Relaxed crystal structures

KCoAsO4 (R-3), relaxed in r2SCAN:
{"group": "R-3", "cell": {"a": 5.022, "c": 28.703}, "sites": [["K", "6c", 0, 0, 0.2888], ["Co", "6c", 0, 0, 0.1646], ["As", "6c", 0, 0, 0.561], ["O", "6c", 0, 0, 0.6192], ["O", "18f", 0.3271, 0.0069, 0.5421]]}

Sr7Co2O10 (Imm2), relaxed in r2SCAN+U:
{"group": "Imm2", "cell": {"a": 3.866, "b": 40.658, "c": 3.696}, "sites": [["Sr", "2a", 0, 0, 0], ["Sr", "4d", 0, 0.0914, 0.0134], ["Sr", "4d", 0, 0.2187, 0.0175], ["Sr", "4d", 0, 0.3429, 0.0171], ["Co", "4d", 0, 0.4494, 0.0006], ["O", "4d", 0, 0.0441, 0.501], ["O", "4d", 0, 0.156, 0.0179], ["O", "4d", 0, 0.2809, 0.0178], ["O", "4d", 0, 0.4026, 0.0227], ["O", "4d", 0, 0.4601, 0.5054]]}

Sr4CoO5 (P21/m), relaxed in r2SCAN:
{"group": "P2_1/m", "cell": {"a": 3.632, "b": 3.727, "c": 23.842, "beta": 95.32}, "sites": [["Co", "2e", -0.0373, 0.25, 0.0417], ["O", "2e", 0.8481, 0.75, 0.0331], ["O", "2e", 0.0286, 0.25, 0.1249], ["Sr", "2e", 0.5098, 0.75, 0.1197], ["Sr", "2e", 0.0841, 0.25, 0.23], ["O", "2e", 0.5861, 0.75, 0.2291], ["Sr", "2e", 0.651, 0.75, 0.3377], ["O", "2e", 0.1515, 0.25, 0.3379], ["Sr", "2e", 0.2171, 0.25, 0.4459], ["O", "2e", 0.7171, 0.75, 0.4459]]}

Ca4CoO5 (P21/m), relaxed in r2SCAN:
{"group": "P2_1/m", "cell": {"a": 3.372, "b": 3.381, "c": 23.01, "beta": 91.04}, "sites": [["Co", "2e", 0.1431, 0.25, 0.0443], ["O", "2e", 0.7841, 0.75, 0.039], ["O", "2e", 0.2079, 0.25, 0.1341], ["Ca", "2e", 0.6999, 0.75, 0.134], ["Ca", "2e", 0.217, 0.25, 0.2389], ["O", "2e", 0.7178, 0.75, 0.2392], ["Ca", "2e", 0.7305, 0.75, 0.3434], ["O", "2e", 0.2306, 0.25, 0.3433], ["Ca", "2e", 0.2435, 0.25, 0.4478], ["O", "2e", 0.7435, 0.75, 0.4478]]}

CaCoO2 (P21/m), relaxed in r2SCAN:
{"group": "P2_1/m", "cell": {"a": 3.267, "b": 3.304, "c": 8.733, "beta": 91.02}, "sites": [["Co", "2e", 0.202, 0.25, 0.1167], ["O", "2e", 0.7672, 0.75, 0.106], ["O", "2e", 0.2439, 0.25, 0.3575], ["Ca", "2e", 0.742, 0.75, 0.3592]]}

Sr4CoO5 (Pmmm), relaxed in r2SCAN:
{"group": "Pmmm", "cell": {"a": 3.591, "b": 3.714, "c": 23.608}, "sites": [["Sr", "1a", 0, 0, 0], ["Sr", "1h", 0.5, 0.5, 0.5], ["Sr", "2q", 0, 0, 0.1718], ["Sr", "2q", 0, 0, 0.3908], ["Sr", "2t", 0.5, 0.5, 0.2819], ["Co", "2t", 0.5, 0.5, 0.0877], ["O", "1c", 0, 0, 0.5], ["O", "1f", 0.5, 0.5, 0], ["O", "2q", 0, 0, 0.2812], ["O", "2s", 0.5, 0, 0.087], ["O", "2t", 0.5, 0.5, 0.1759], ["O", "2t", 0.5, 0.5, 0.391]]}

Ba4CoO5 (Pmmm), relaxed in r2SCAN:
{"group": "Pmmm", "cell": {"a": 3.872, "b": 4.055, "c": 24.125}, "sites": [["Ba", "1a", 0, 0, 0], ["Ba", "1h", 0.5, 0.5, 0.5], ["Ba", "2q", 0, 0, 0.1571], ["Ba", "2q", 0, 0, 0.386], ["Ba", "2t", 0.5, 0.5, 0.2725], ["Co", "2t", 0.5, 0.5, 0.0802], ["O", "1c", 0, 0, 0.5], ["O", "1f", 0.5, 0.5, 0], ["O", "2q", 0, 0, 0.2732], ["O", "2s", 0.5, 0, 0.0805], ["O", "2t", 0.5, 0.5, 0.1589], ["O", "2t", 0.5, 0.5, 0.3857]]}
